Relaxed point defects in GaFe5Ni6 (P-3m1)

Each is one defect in a periodic cell, named by the atoms that it adds and removes. Nearby atoms may have rearranged, and its site needn't be the most stable one. Unless it was free, the lattice is the bulk crystal's, which may come from another functional.

One interstitial H atom (Fe15Ga3HNi18, net moment 53.6 μB), relaxed in r2SCAN with the lattice free:
37
Lattice="5.0244 0 -12.5128 -2.5122 -4.3513 -12.5128 0 0 -18.7693" pbc="T T T"
Ni 1.266 -3.651 -35.449
Ni 2.515 -2.933 -33.35
Fe 1.272 -2.188 -31.287
H 0.002 -2.92 -30.157
Ni -1.282 -3.66 -29.154
Ni 1.285 -3.662 -29.154
Fe 2.527 -1.462 -29.047
Fe 0.002 -2.92 -27.193
Ni 2.514 -2.926 -27.093
Ni 3.782 -0.737 -27.094
Fe -1.256 -2.194 -25.002
Fe 1.26 -2.193 -25.002
Fe 3.758 -2.186 -25.031
Fe 2.515 -0.018 -25.013
Ni -1.259 -3.651 -22.926
Ni 1.266 -3.647 -22.926
Ni 0 -1.462 -22.926
Fe 2.502 -1.462 -22.791
Fe 0.002 -2.92 -20.97
Ni 2.515 -2.925 -20.831
Ni 1.246 -0.738 -20.837
Ni 3.776 -0.742 -20.837
Fe -1.254 -2.195 -18.757
Fe 1.257 -2.194 -18.757
Ga 0.001 -0.017 -18.753
Fe 2.513 -0.034 -18.774
Ni -1.263 -3.648 -16.679
Ni 0.004 -1.46 -16.679
Fe 2.514 -1.483 -16.535
Fe 0.002 -2.92 -14.726
Ni 1.253 -0.741 -14.581
Ni 3.775 -0.741 -14.574
Ga 0.005 -0.019 -12.496
Fe 2.515 -0.021 -12.489
Ni 0.003 -1.438 -10.385
Ni 1.253 -0.742 -8.318
Ga 0.001 -0.021 -6.24
